Relaxed point defects in Ga3SiCN3 (Pm)

Each is one defect in a periodic cell, named by the atoms that it adds and removes. Nearby atoms may have rearranged, and its site needn't be the most stable one. Unless it was free, the lattice is the bulk crystal's, which may come from another functional.

N in place of one Ga atom (C8Ga23N25Si8, charge -3, atomic moments summing to 0.5 μB), loosely relaxed in r2SCAN:
64
Lattice="-5.1097 6.2905 -5.4564 -5.1097 -6.2905 -5.4564 -5.173 6.2905 5.4568" pbc="T T T"
N -8.451 -1.598 -8.153
Si -10.253 1.581 -8.157
N -8.461 1.557 -8.152
Ga -7.625 -3.182 -7.258
Ga -7.679 -0.015 -7.275
Ga -7.665 3.131 -7.274
C -10.835 3.153 -7.283
Ga -5.111 -3.239 -5.45
Ga -10.222 -0.003 -5.406
N -8.264 -0.001 -5.406
Ga -10.222 3.183 -5.417
N -8.27 3.157 -5.423
Ga -5.106 3.22 -5.44
N -13.279 6.275 -5.442
N -8.371 6.294 -5.368
Ga -7.66 -1.6 -4.508
Ga -7.64 1.59 -4.507
Ga -12.861 4.745 -4.505
Ga -7.593 4.753 -4.516
N -5.713 -1.572 -4.415
N -5.679 1.559 -4.408
N -10.837 4.732 -4.382
N -5.744 -4.578 -4.274
N -10.822 1.587 -4.349
N -5.735 4.598 -4.307
N -3.418 -1.659 -2.763
N -8.473 -1.612 -2.733
Si -5.17 -1.605 -2.73
N -3.336 1.526 -2.693
N -8.461 1.613 -2.745
Si -5.124 1.555 -2.721
Si -10.219 1.82 -2.676
N -8.457 4.747 -2.715
Si -5.132 4.698 -2.719
Si -10.236 4.813 -2.721
Si -10.255 7.837 -2.72
N -8.476 7.85 -2.713
C -5.727 -0.014 -1.937
C -5.698 3.111 -1.866
C -10.829 3.35 -1.895
C -10.852 6.323 -1.888
C -5.697 6.283 -1.856
C -10.852 9.336 -1.897
Ga -7.755 0 -1.792
Ga -7.682 3.167 -1.801
Ga -7.679 6.297 -1.803
Ga -7.704 9.407 -1.784
Ga -2.684 -0.121 -1.735
N -10.925 0.84 -1.538
Ga -5.212 0.004 0.004
N -8.312 3.138 0.031
Ga -5.109 3.099 0.01
N -3.162 3.123 0.031
Ga -10.258 6.282 0.014
N -8.292 6.284 0.054
N -8.312 9.414 0.063
Ga -7.772 1.526 0.943
Ga -2.48 1.539 0.936
Ga -7.704 4.693 0.971
N -5.719 4.679 1.048
Ga -7.694 7.855 0.999
N -5.743 1.573 1.072
Si -5.14 4.574 2.747
C -5.974 5.802 3.713

N in place of one Si atom (C8Ga24N25Si7, charge +1), loosely relaxed in r2SCAN:
64
Lattice="-5.1097 6.2905 -5.4564 -5.1097 -6.2905 -5.4564 -5.173 6.2905 5.4568" pbc="T T T"
N -8.455 -1.558 -8.163
Si -10.285 1.567 -8.189
N -8.508 1.568 -8.18
C -10.88 3.133 -7.384
Ga -7.678 0.044 -7.297
Ga -7.68 3.092 -7.295
Ga -10.244 0 -5.474
Ga -10.245 3.135 -5.474
Ga -5.104 -3.145 -5.443
N -8.271 -0.002 -5.448
N -8.272 3.136 -5.445
N -13.416 6.301 -5.403
Ga -10.226 6.279 -5.405
N -8.286 6.277 -5.408
Ga -5.103 6.28 -5.443
Ga -7.663 -1.565 -4.507
Ga -7.687 1.567 -4.493
Ga -12.831 4.712 -4.494
Ga -7.663 4.7 -4.508
N -5.751 -4.723 -4.413
N -5.693 -1.54 -4.427
N -10.839 1.567 -4.409
N -5.715 1.566 -4.38
N -10.851 4.706 -4.422
N -5.692 4.674 -4.427
Si -10.247 4.756 -2.765
N -8.482 -1.57 -2.73
Si -5.139 -1.572 -2.717
N -3.346 -1.599 -2.707
Si -10.274 1.567 -2.719
N -8.496 1.567 -2.713
Si -5.127 1.567 -2.696
N -3.342 1.567 -2.708
N -8.482 4.702 -2.73
Si -5.138 4.706 -2.717
N -10.308 7.854 -2.722
N -8.699 7.856 -2.704
C -10.807 6.498 -2.012
C -10.812 9.223 -2.007
C -5.72 0.004 -1.867
C -5.72 3.13 -1.867
C -10.868 3.192 -1.9
C -5.769 6.291 -1.927
Ga -7.718 0.002 -1.799
Ga -2.581 -0.017 -1.803
Ga -7.718 3.131 -1.798
Ga -2.582 3.151 -1.803
Ga -7.774 6.281 -1.809
Ga -7.776 9.433 -1.808
N -3.177 3.149 0.049
Ga -10.264 6.345 -0.014
N -8.321 6.289 0.044
Ga -10.265 9.37 -0.012
N -8.322 9.427 0.046
N -8.307 3.124 0.055
Ga -5.117 3.146 0.052
Ga -7.707 1.567 1.009
Ga -2.628 1.567 0.963
Ga -7.722 4.714 0.962
N -5.742 4.719 1.034
Ga -7.701 7.858 0.969
N -5.676 1.566 1.281
Si -5.138 4.67 2.69
C -5.758 6.233 3.557

N in place of one Si atom (C8Ga24N25Si7, charge -1), loosely relaxed in r2SCAN:
64
Lattice="-5.1097 6.2905 -5.4564 -5.1097 -6.2905 -5.4564 -5.173 6.2905 5.4568" pbc="T T T"
N -8.45 -1.531 -8.167
Si -10.27 1.573 -8.202
N -8.487 1.575 -8.237
C -10.855 3.131 -7.369
Ga -7.626 0.077 -7.315
Ga -7.622 3.069 -7.315
Ga -5.147 -3.155 -5.468
Ga -10.232 -0.007 -5.469
N -8.265 0.005 -5.453
N -8.263 3.142 -5.454
Ga -10.23 3.154 -5.47
N -13.482 6.277 -5.454
Ga -5.092 -0.007 -5.426
Ga -5.093 3.153 -5.427
N -8.32 6.282 -5.434
Ga -7.684 -1.581 -4.519
Ga -7.67 1.573 -4.507
Ga -12.823 4.75 -4.496
Ga -7.684 4.728 -4.519
N -5.8 -4.717 -4.411
N -5.718 -1.596 -4.414
N -10.834 1.574 -4.422
N -5.704 1.573 -4.41
N -10.847 4.734 -4.438
N -5.718 4.742 -4.415
Si -10.253 4.826 -2.765
N -8.486 -1.598 -2.74
Si -5.138 -1.594 -2.735
N -3.339 -1.615 -2.709
Si -10.284 1.575 -2.735
N -8.503 1.573 -2.731
Si -5.145 1.573 -2.729
N -3.356 1.573 -2.71
N -8.483 4.741 -2.739
Si -5.139 4.742 -2.735
N -8.683 7.864 -2.538
N -10.103 7.861 -2.159
C -5.734 -0.025 -1.969
C -5.734 3.172 -1.969
C -10.882 3.208 -1.933
C -5.749 6.306 -1.913
C -10.753 6.513 -1.901
C -10.748 9.211 -1.903
Ga -7.726 -0.01 -1.826
Ga -2.593 -0.014 -1.813
Ga -7.726 3.155 -1.824
Ga -2.594 3.161 -1.812
Ga -7.741 6.296 -1.768
Ga -7.738 9.431 -1.769
Ga -5.183 0.038 -0.044
Ga -0.037 0.01 -0.011
Ga -5.183 3.109 -0.044
N -8.373 3.159 0.005
N -3.211 3.155 0.024
N -8.309 6.282 0.082
N -8.31 9.446 0.081
N -5.825 1.573 0.78
Ga -7.674 1.572 0.886
Ga -2.762 1.572 1.015
Ga -7.713 4.687 0.962
N -5.737 4.703 1.019
Ga -7.702 7.864 0.974
Si -5.147 4.614 2.694
C -5.771 6.233 3.524

N in place of one Si atom (C8Ga24N25Si7, charge -3), loosely relaxed in r2SCAN:
64
Lattice="-5.1097 6.2905 -5.4564 -5.1097 -6.2905 -5.4564 -5.173 6.2905 5.4568" pbc="T T T"
N -8.472 -1.581 -8.216
Si -10.27 1.572 -8.213
N -8.485 1.573 -8.211
C -10.802 3.155 -7.362
Ga -7.715 0.012 -7.286
Ga -7.713 3.132 -7.283
Ga -10.253 3.155 -5.463
N -13.453 6.274 -5.455
N -8.309 0.007 -5.41
N -8.308 3.139 -5.406
N -5.655 -4.717 -4.479
Ga -7.682 -1.586 -4.522
Ga -7.684 1.572 -4.497
Ga -12.819 4.727 -4.527
Ga -7.682 4.735 -4.52
N -5.719 -1.585 -4.406
N -10.869 1.573 -4.416
N -10.85 4.733 -4.448
N -5.72 4.731 -4.405
N -5.737 1.574 -4.341
N -3.363 -1.567 -2.757
Si -10.271 4.87 -2.762
N -8.186 7.865 -2.782
N -8.489 -1.597 -2.744
Si -5.14 -1.575 -2.732
Si -10.29 1.573 -2.733
N -8.51 1.574 -2.716
Si -5.152 1.573 -2.694
N -3.359 1.572 -2.726
N -8.49 4.743 -2.742
Si -5.14 4.721 -2.731
C -5.729 -0.02 -1.933
C -10.87 3.21 -1.948
C -5.73 3.165 -1.933
Ga -7.71 6.349 -1.853
C -5.693 6.28 -1.904
C -10.932 6.461 -1.882
C -10.929 9.263 -1.877
Ga -7.709 9.381 -1.852
Ga -7.721 -0.022 -1.83
Ga -2.578 -0.019 -1.84
Ga -7.722 3.168 -1.827
Ga -2.578 3.164 -1.84
N -10.487 7.86 -1.61
N -3.177 -0.004 -0.013
Ga -5.155 0.059 -0.005
Ga -5.155 3.091 -0.005
Ga -10.281 3.168 -0.032
N -8.345 3.165 0.004
N -3.176 3.152 -0.013
Ga -10.285 6.345 -0.011
N -8.322 6.289 0.022
Ga -5.144 6.28 -0.006
Ga -10.284 9.385 -0.006
N -8.319 9.439 0.024
N -5.82 1.575 0.839
Ga -7.67 1.574 0.923
Ga -2.563 1.574 0.934
Ga -7.711 4.711 0.931
Ga -7.739 7.863 0.937
N -5.743 4.704 1.01
Si -5.16 4.566 2.696
C -5.76 6.226 3.511
Ga -5.17 6.269 5.426

N in place of one Si atom (C8Ga24N25Si7, charge -5), loosely relaxed in r2SCAN:
64
Lattice="-5.1097 6.2905 -5.4564 -5.1097 -6.2905 -5.4564 -5.173 6.2905 5.4568" pbc="T T T"
N -8.438 -1.578 -8.214
Si -10.22 1.569 -8.227
N -8.416 1.563 -8.186
C -10.807 3.13 -7.367
Ga -7.644 -0.014 -7.288
Ga -7.686 3.164 -7.281
Ga -10.232 0.012 -5.475
Ga -10.255 3.159 -5.495
N -13.435 6.243 -5.466
Ga -5.052 -0.085 -5.388
N -8.283 -0.008 -5.424
N -8.324 3.106 -5.408
N -8.264 6.3 -5.439
Ga -12.826 4.68 -4.558
Ga -7.604 4.704 -4.58
N -5.538 -4.741 -4.478
Ga -7.706 -1.619 -4.506
Ga -7.661 1.563 -4.512
N -5.746 -1.645 -4.376
N -5.709 1.524 -4.379
N -10.837 1.6 -4.439
N -10.836 4.718 -4.437
N -5.673 4.727 -4.371
N -3.395 -1.551 -2.768
Si -10.247 1.675 -2.762
N -8.447 4.71 -2.774
N -8.514 -1.551 -2.744
Si -5.156 -1.599 -2.717
N -8.464 1.605 -2.734
Si -5.126 1.568 -2.716
N -3.342 1.566 -2.74
Si -5.115 4.724 -2.731
Si -10.226 4.753 -2.748
N -9.11 7.699 -2.366
Ga -7.809 9.203 -2.021
C -5.718 -0.018 -1.937
C -10.853 3.203 -1.947
C -5.696 3.158 -1.929
C -5.67 6.292 -1.904
Ga -7.715 6.392 -1.901
Ga -7.704 -0.022 -1.832
Ga -2.514 -0.039 -1.805
Ga -2.564 3.138 -1.84
Ga -7.674 3.181 -1.83
C -10.851 6.168 -1.779
N -10.309 7.524 -1.71
C -11.134 10.078 -1.629
Ga -10.258 9.235 -0.204
Ga -5.122 0.047 0.001
Ga -10.271 3.126 -0.032
Ga -5.144 3.097 0.024
N -8.32 3.161 -0.001
N -3.186 3.151 -0.037
N -8.281 6.241 0.046
N -8.304 9.394 -0.018
N -5.831 1.562 0.823
Ga -7.677 1.548 0.912
Ga -7.711 7.845 0.921
Ga -7.681 4.69 0.96
N -5.72 4.753 1.03
Ga -2.625 1.607 1.18
Si -5.193 4.843 2.749
C -5.721 6.476 3.492
Ga -5.175 6.237 5.405

N in place of one Si atom (C8Ga24N25Si7, charge -2, atomic moments summing to 0.7 μB), loosely relaxed in r2SCAN:
64
Lattice="-5.1097 6.2905 -5.4564 -5.1097 -6.2905 -5.4564 -5.173 6.2905 5.4568" pbc="T T T"
N -8.463 -1.566 -8.203
Si -10.275 1.573 -8.206
N -8.494 1.573 -8.229
C -10.804 3.156 -7.354
Ga -7.724 0.036 -7.299
Ga -7.724 3.11 -7.298
Ga -10.248 3.165 -5.451
N -13.461 6.273 -5.458
N -8.295 0 -5.419
Ga -5.098 0.008 -5.437
N -8.295 3.147 -5.418
Ga -5.098 3.138 -5.437
N -5.687 -4.717 -4.46
Ga -7.693 -1.596 -4.515
Ga -7.682 1.573 -4.503
Ga -12.819 4.735 -4.521
Ga -7.693 4.743 -4.515
N -5.723 -1.595 -4.408
N -10.86 1.573 -4.417
N -5.719 1.573 -4.391
N -10.85 4.749 -4.424
N -5.723 4.741 -4.408
N -8.242 7.864 -2.753
N -8.497 -1.606 -2.734
Si -5.137 -1.581 -2.731
N -3.353 -1.579 -2.746
Si -10.287 1.574 -2.735
N -8.508 1.574 -2.725
Si -5.15 1.573 -2.721
N -3.359 1.574 -2.731
Si -5.137 4.727 -2.731
N -8.497 4.751 -2.734
Si -10.271 4.856 -2.743
C -5.732 -0.018 -1.951
C -5.733 3.164 -1.951
C -10.876 3.209 -1.938
C -5.695 6.28 -1.897
C -10.918 6.486 -1.867
C -10.918 9.241 -1.867
Ga -7.725 -0.02 -1.831
Ga -2.585 -0.013 -1.836
Ga -7.726 3.167 -1.829
Ga -2.586 3.159 -1.835
Ga -7.701 6.342 -1.838
N -10.355 7.863 -1.78
Ga -7.701 9.385 -1.837
N -3.187 -0.002 -0.01
Ga -5.162 0.06 -0.017
Ga -5.162 3.087 -0.018
N -3.187 3.149 -0.009
Ga -10.29 3.151 -0.022
N -8.352 3.163 0.001
N -8.317 6.283 0.03
Ga -5.138 6.271 0.005
N -8.316 9.445 0.031
N -5.822 1.574 0.838
Ga -7.673 1.572 0.904
Ga -2.599 1.573 0.948
Ga -7.71 4.702 0.935
Ga -7.729 7.864 0.938
N -5.742 4.688 1.033
Si -5.161 4.581 2.713
C -5.765 6.228 3.519
Ga -5.179 6.285 5.434

N in place of one Si atom (C8Ga24N25Si7, charge -4, atomic moments summing to 0.6 μB), loosely relaxed in r2SCAN:
64
Lattice="-5.1097 6.2905 -5.4564 -5.1097 -6.2905 -5.4564 -5.173 6.2905 5.4568" pbc="T T T"
N -8.444 -1.553 -8.221
Si -10.238 1.584 -8.23
N -8.442 1.577 -8.186
C -10.85 3.131 -7.371
Ga -7.637 0.013 -7.298
Ga -7.677 3.174 -7.27
Ga -10.236 0.011 -5.478
Ga -10.262 3.155 -5.499
N -13.433 6.263 -5.462
Ga -5.065 -0.06 -5.373
N -8.283 0.006 -5.443
N -8.324 3.129 -5.411
Ga -12.815 4.699 -4.559
Ga -7.637 4.726 -4.565
N -5.582 -4.73 -4.478
Ga -7.71 -1.602 -4.517
Ga -7.669 1.575 -4.519
N -5.742 -1.631 -4.39
N -10.844 1.593 -4.442
N -5.709 1.555 -4.399
N -10.832 4.719 -4.446
N -5.684 4.734 -4.397
N -8.516 -1.53 -2.752
Si -10.26 1.644 -2.76
N -3.35 1.579 -2.751
Si -10.228 4.712 -2.767
N -8.452 4.671 -2.768
Si -5.165 -1.595 -2.72
N -3.4 -1.556 -2.735
N -8.476 1.593 -2.742
Si -5.132 1.576 -2.727
Si -5.118 4.729 -2.743
N -8.953 7.602 -2.238
C -10.862 3.182 -1.951
Ga -7.847 9.261 -2.023
C -5.722 -0.009 -1.944
C -5.701 3.165 -1.938
Ga -2.574 3.154 -1.855
C -5.707 6.302 -1.92
Ga -7.709 -0.014 -1.834
Ga -2.546 -0.004 -1.813
Ga -7.678 3.143 -1.824
C -10.825 6.16 -1.822
Ga -7.702 6.243 -1.818
N -10.178 7.443 -1.715
C -11.051 9.898 -1.739
N -3.191 3.178 -0.059
Ga -10.269 9.375 -0.115
N -3.154 0.032 0.026
Ga -5.123 0.056 -0.005
Ga -10.273 3.132 -0.035
Ga -5.145 3.106 0.021
N -8.322 3.153 0.006
N -8.307 9.416 -0.009
N -8.288 6.217 0.087
Ga -7.66 1.556 0.931
N -5.804 1.567 0.85
Ga -7.717 7.852 0.913
Ga -7.684 4.67 0.994
N -5.726 4.754 1.022
Ga -2.616 1.657 1.137
Si -5.198 4.813 2.74
C -5.744 6.435 3.498
Ga -5.168 6.273 5.405

N in place of one Si atom (C8Ga24N25Si7, charge +2, atomic moments summing to 0.7 μB), loosely relaxed in r2SCAN:
64
Lattice="-5.1097 6.2905 -5.4564 -5.1097 -6.2905 -5.4564 -5.173 6.2905 5.4568" pbc="T T T"
N -8.436 -1.537 -8.155
Si -10.277 1.568 -8.185
N -8.493 1.567 -8.219
C -10.861 3.133 -7.366
Ga -7.672 0.075 -7.283
Ga -7.671 3.058 -7.281
Ga -5.13 -3.153 -5.464
Ga -10.236 -0.008 -5.454
Ga -10.235 3.142 -5.454
N -8.267 -0.002 -5.44
Ga -5.073 0.006 -5.362
N -8.266 3.135 -5.438
Ga -5.073 3.129 -5.358
N -13.468 6.273 -5.444
N -8.305 6.279 -5.404
Ga -7.669 -1.573 -4.511
Ga -7.694 1.566 -4.486
Ga -12.826 4.743 -4.49
Ga -7.669 4.707 -4.51
N -5.777 -4.722 -4.4
N -5.702 -1.577 -4.426
N -10.837 1.567 -4.413
N -5.715 1.567 -4.405
N -10.85 4.741 -4.407
N -5.702 4.713 -4.425
Si -10.216 4.762 -2.758
N -8.467 -1.586 -2.734
Si -5.125 -1.597 -2.724
N -3.326 -1.621 -2.698
Si -10.277 1.567 -2.723
N -8.5 1.567 -2.715
Si -5.123 1.566 -2.708
N -3.342 1.567 -2.71
N -8.467 4.719 -2.734
Si -5.124 4.731 -2.722
N -8.76 7.858 -2.527
N -10.136 7.86 -2.226
C -10.767 6.564 -1.959
C -10.766 9.147 -1.962
C -5.724 -0.019 -1.943
C -10.874 3.199 -1.916
C -5.724 3.152 -1.943
C -5.751 6.292 -1.909
Ga -7.719 -0.001 -1.816
Ga -2.58 -0.02 -1.811
Ga -7.719 3.135 -1.816
Ga -2.58 3.154 -1.811
Ga -7.731 6.25 -1.776
Ga -7.731 9.464 -1.775
Ga -5.138 -0.031 -0.037
Ga -0.02 -0.001 -0.007
N -8.359 3.154 0.013
Ga -5.138 3.166 -0.037
N -3.196 3.145 0.052
N -8.322 6.28 0.064
N -8.323 9.436 0.064
N -5.867 1.568 0.717
Ga -7.774 1.568 0.913
Ga -2.65 1.567 0.946
Ga -7.717 4.683 0.967
Ga -7.691 7.858 0.974
N -5.743 4.683 1.051
Si -5.106 4.664 2.699
C -5.764 6.225 3.542

C in place of one Ga atom (C9Ga23N24Si8, charge +1), loosely relaxed in r2SCAN:
64
Lattice="-5.1097 6.2905 -5.4564 -5.1097 -6.2905 -5.4564 -5.173 6.2905 5.4568" pbc="T T T"
Si -10.234 1.505 -8.138
N -8.346 -1.28 -8.001
N -8.351 1.284 -8.005
C -10.808 3.117 -7.374
C -7.744 0.003 -7.271
Ga -7.673 -3.114 -7.237
Ga -7.672 3.114 -7.236
N -8.189 -0.001 -5.796
Ga -10.231 -0.002 -5.509
Ga -5.187 -0.001 -5.48
Ga -10.254 3.153 -5.454
N -8.295 3.165 -5.411
N -13.436 6.29 -5.45
N -8.27 6.289 -5.418
Ga -7.666 -1.567 -4.593
Ga -7.665 1.566 -4.594
Ga -7.683 4.727 -4.464
Ga -12.817 4.775 -4.467
N -5.672 -4.734 -4.381
N -5.713 -1.583 -4.423
N -10.835 1.553 -4.438
N -5.713 1.581 -4.423
N -10.86 4.723 -4.419
N -5.671 4.733 -4.379
N -8.478 -1.554 -2.795
N -8.479 1.551 -2.796
Si -5.133 -1.586 -2.734
N -3.346 -1.617 -2.729
Si -10.271 1.56 -2.747
Si -5.132 1.585 -2.734
N -3.345 1.616 -2.728
Si -10.368 4.712 -2.72
N -8.57 4.742 -2.687
Si -5.121 4.783 -2.68
N -8.573 7.836 -2.686
Si -10.371 7.867 -2.72
C -5.704 -0.001 -1.92
C -10.867 3.124 -1.908
C -5.697 3.172 -1.918
C -11.231 6.287 -1.909
C -5.796 6.289 -1.892
C -10.866 9.455 -1.907
Ga -7.701 -0.001 -1.839
Ga -2.574 0 -1.822
Ga -7.727 3.142 -1.827
Ga -7.763 6.289 -1.795
Ga -7.728 9.436 -1.825
Ga -5.121 0 -0.008
Ga -10.271 3.125 0.008
Ga -5.144 3.136 0.002
N -3.185 3.124 0.045
N -8.393 6.289 0.03
Ga -10.27 9.454 0.008
N -8.31 3.103 0.062
N -8.31 9.477 0.064
Ga -7.72 4.719 0.941
Ga -7.721 7.86 0.941
Ga -7.708 1.515 0.987
N -5.752 1.566 1.038
Ga -2.575 1.561 0.992
N -5.725 4.735 1.019
Si -5.161 4.728 2.71
C -5.752 6.289 3.533
Ga -5.171 6.289 5.443

Ga in place of one N atom (C8Ga25N23Si8, charge +2, atomic moments summing to 1.4 μB), loosely relaxed in r2SCAN:
64
Lattice="-5.1097 6.2905 -5.4564 -5.1097 -6.2905 -5.4564 -5.173 6.2905 5.4568" pbc="T T T"
Si -10.262 1.573 -8.173
N -8.474 -1.598 -8.116
N -8.47 1.594 -8.127
C -10.835 3.154 -7.371
Ga -7.69 0.001 -7.261
Ga -12.812 3.175 -7.274
Ga -7.67 3.186 -7.243
Ga -5.114 -3.174 -5.451
Ga -10.235 -0.001 -5.465
Ga -10.234 3.12 -5.485
Ga -5.116 3.172 -5.45
N -8.283 -0.001 -5.427
N -8.303 3.152 -5.44
N -8.26 6.289 -5.421
Ga -5.647 6.28 -5.449
Ga -7.659 -1.592 -4.572
Ga -7.659 1.593 -4.576
Ga -7.772 4.679 -4.451
N -5.79 -4.685 -4.382
N -5.695 -1.583 -4.433
N -10.856 1.575 -4.435
N -5.695 1.58 -4.432
N -10.763 4.699 -4.389
N -5.802 4.672 -4.374
Ga -12.657 4.509 -4.266
N -8.495 -1.603 -2.8
Si -5.111 -1.601 -2.755
N -3.342 -1.595 -2.754
Si -10.282 1.582 -2.755
N -8.496 1.607 -2.807
Si -5.111 1.598 -2.754
N -3.342 1.595 -2.753
Si -10.243 4.72 -2.673
N -8.483 4.714 -2.663
Si -5.157 4.713 -2.713
Si -10.241 7.862 -2.674
N -8.48 7.868 -2.664
Ga -7.585 0.006 -2.202
C -5.645 -0.002 -1.955
Ga -2.65 -0.001 -1.871
C -10.857 3.136 -1.907
C -5.726 3.132 -1.911
C -10.874 6.291 -1.908
C -5.713 6.29 -1.911
C -10.855 9.445 -1.906
Ga -7.703 3.116 -1.818
Ga -2.561 3.101 -1.78
Ga -7.69 6.291 -1.804
Ga -8.512 -0.01 -0.095
Ga -5.143 0 -0.009
N -8.317 3.092 0.039
N -3.189 3.136 0.022
Ga -5.121 3.168 -0.025
Ga -10.279 6.289 -0.004
N -8.326 6.29 0.024
N -8.316 9.491 0.041
Ga -7.7 4.733 0.939
Ga -7.702 7.845 0.94
Ga -2.656 1.606 1.005
N -5.744 4.715 1.022
N -5.647 1.592 1.068
Ga -7.542 1.769 1.172
Si -5.171 4.709 2.702
C -5.814 6.291 3.477

Ga in place of one N atom (C8Ga25N23Si8, charge +4), loosely relaxed in r2SCAN:
64
Lattice="-5.1097 6.2905 -5.4564 -5.1097 -6.2905 -5.4564 -5.173 6.2905 5.4568" pbc="T T T"
N -8.453 -1.564 -8.18
Si -10.247 1.563 -8.162
N -8.457 1.557 -8.186
C -10.809 3.144 -7.357
Ga -7.657 -3.145 -7.261
Ga -7.675 -0.002 -7.262
Ga -12.785 3.145 -7.256
Ga -7.659 3.141 -7.269
Ga -5.104 -3.144 -5.45
Ga -10.227 -0.001 -5.459
Ga -10.248 3.113 -5.463
Ga -5.107 3.139 -5.452
N -8.278 0 -5.423
N -8.309 3.116 -5.449
Ga -10.215 6.29 -5.43
N -8.162 6.293 -5.387
Ga -6.098 6.303 -5.315
Ga -7.641 -1.576 -4.576
Ga -7.641 1.58 -4.581
N -5.775 -4.662 -4.374
N -5.681 -1.572 -4.4
N -10.835 1.556 -4.393
N -5.681 1.571 -4.403
Ga -12.72 4.577 -4.381
Ga -7.792 4.586 -4.41
N -10.802 4.724 -4.4
N -5.762 4.674 -4.383
N -8.459 -1.557 -2.711
Si -5.066 -1.62 -2.737
N -3.294 -1.599 -2.742
Si -10.257 1.61 -2.732
N -8.456 1.569 -2.728
Si -5.063 1.62 -2.739
N -3.292 1.596 -2.739
Si -10.266 4.727 -2.671
N -8.497 4.708 -2.662
Si -5.134 4.728 -2.707
Si -10.271 7.849 -2.672
N -8.501 7.874 -2.658
Ga -7.4 0.015 -2.326
C -5.556 0.001 -1.91
Ga -2.659 -0.003 -1.886
C -10.85 3.144 -1.896
C -5.7 3.146 -1.906
C -10.869 6.288 -1.886
C -5.714 6.29 -1.906
C -10.852 9.434 -1.899
Ga -7.677 3.145 -1.803
Ga -7.695 6.29 -1.802
Ga -9.009 -0.078 -0.571
N -8.314 3.114 0.028
Ga -5.144 3.174 -0.01
N -3.204 3.18 0.015
Ga -10.252 6.289 0.005
N -8.305 6.29 0.033
N -8.315 9.466 0.03
Ga -7.684 4.728 0.934
Ga -7.683 7.85 0.938
N -5.699 1.563 1.054
Ga -7.622 1.703 1.064
Ga -2.687 1.711 1.053
N -5.726 4.732 1.061
Si -5.154 4.676 2.719
C -5.648 6.288 3.625

Ga in place of one N atom (C8Ga25N23Si8, charge -2), loosely relaxed in r2SCAN:
64
Lattice="-5.1097 6.2905 -5.4564 -5.1097 -6.2905 -5.4564 -5.173 6.2905 5.4568" pbc="T T T"
Si -10.266 1.593 -8.175
N -8.491 -1.649 -8.082
N -8.491 1.646 -8.081
Ga -7.706 -0.001 -7.351
C -10.851 3.173 -7.363
Ga -12.836 3.195 -7.243
Ga -7.665 3.185 -7.249
Ga -10.217 -0.001 -5.474
N -8.265 -0.001 -5.466
Ga -10.224 3.128 -5.475
Ga -10.414 6.29 -5.452
N -8.289 3.166 -5.445
N -8.363 6.289 -5.413
Ga -5.307 6.29 -5.444
Ga -7.664 -1.596 -4.577
Ga -7.665 1.594 -4.577
Ga -7.767 4.717 -4.468
N -5.83 -4.67 -4.363
N -5.705 -1.583 -4.44
N -10.848 1.558 -4.441
N -5.705 1.581 -4.44
Ga -12.738 4.531 -4.398
N -10.731 4.632 -4.363
N -5.828 4.668 -4.363
N -8.511 -1.633 -2.859
N -8.511 1.63 -2.86
Si -5.114 -1.581 -2.758
Si -5.115 1.578 -2.757
N -3.344 -1.59 -2.737
Si -10.279 1.56 -2.749
N -3.344 1.588 -2.738
Si -10.238 4.699 -2.689
N -8.474 4.718 -2.658
Si -5.155 4.695 -2.718
Si -10.239 7.881 -2.69
N -8.476 7.861 -2.659
Ga -7.634 -0.001 -2.079
C -5.631 -0.002 -2.009
C -10.85 3.121 -1.895
C -5.741 3.115 -1.906
C -10.872 6.29 -1.926
C -5.717 6.29 -1.911
C -10.851 9.457 -1.894
Ga -2.647 -0.001 -1.812
Ga -7.727 3.092 -1.786
Ga -2.555 3.103 -1.794
Ga -7.698 6.29 -1.79
Ga -8.284 -0.001 -0.016
Ga -10.264 3.1 0.017
N -3.178 3.123 0.011
Ga -5.113 3.16 -0.019
N -8.328 3.266 0.05
Ga -10.284 6.289 -0.013
N -8.337 6.29 0.031
N -8.328 9.314 0.049
Ga -10.264 9.478 0.017
Ga -2.658 1.571 0.988
N -5.738 4.73 1.015
Ga -7.696 4.774 0.961
Ga -7.697 7.806 0.961
N -5.624 1.657 1.093
Ga -7.629 1.758 1.059
Si -5.168 4.727 2.708
C -5.852 6.288 3.476

Ga in place of one N atom (C8Ga25N23Si8, charge -4), loosely relaxed in r2SCAN:
64
Lattice="-5.1097 6.2905 -5.4564 -5.1097 -6.2905 -5.4564 -5.173 6.2905 5.4568" pbc="T T T"
Si -10.29 1.608 -8.153
N -8.522 1.666 -8.068
N -8.713 -1.528 -7.726
Ga -7.649 -3.114 -7.421
C -10.878 3.191 -7.351
Ga -7.73 0.023 -7.328
Ga -7.697 3.186 -7.243
Ga -10.208 0.011 -5.476
Ga -10.219 3.138 -5.456
Ga -5.089 -3.172 -5.413
N -8.259 0.038 -5.415
Ga -5.106 0.035 -5.441
N -8.273 3.143 -5.419
Ga -5.185 3.195 -5.448
N -8.314 6.314 -5.428
Ga -5.244 6.265 -5.408
Ga -13.319 5.999 -5.24
Ga -7.679 -1.588 -4.596
Ga -7.686 1.59 -4.494
N -5.795 -4.669 -4.359
N -5.711 -1.566 -4.42
N -10.814 1.554 -4.416
N -5.743 1.585 -4.401
N -10.448 4.713 -4.394
Ga -7.842 4.736 -4.433
N -5.886 4.672 -4.321
Ga -12.633 4.136 -4.24
N -8.53 -1.609 -2.869
N -8.514 1.601 -2.758
Si -5.141 -1.555 -2.733
N -3.367 -1.577 -2.712
N -3.409 1.541 -2.681
Si -10.279 1.577 -2.713
Si -5.157 1.579 -2.723
Si -10.216 4.72 -2.684
Si -10.258 7.898 -2.711
N -8.501 7.854 -2.733
N -8.453 4.741 -2.568
Si -5.248 4.736 -2.641
C -5.682 0.004 -1.976
Ga -7.687 -0.033 -1.922
C -5.801 3.108 -1.882
C -10.882 6.31 -1.911
C -5.805 6.361 -1.875
C -10.905 9.476 -1.929
Ga -2.63 0.011 -1.804
C -10.801 3.141 -1.847
Ga -7.767 9.48 -1.838
Ga -7.755 3.103 -1.734
Ga -7.748 6.359 -1.731
N -8.526 9.153 -0.173
Ga -5.242 0.025 0.005
N -3.14 3.121 -0.024
Ga -5.075 3.176 -0.038
N -8.322 3.216 0.112
N -8.332 6.306 0.109
Ga -2.622 1.585 0.949
Ga -7.657 1.666 1.041
N -5.739 4.738 1.012
Ga -7.699 4.763 0.985
Ga -7.71 7.932 1.015
N -5.638 1.673 1.073
Si -5.183 4.74 2.704
C -5.833 6.299 3.508
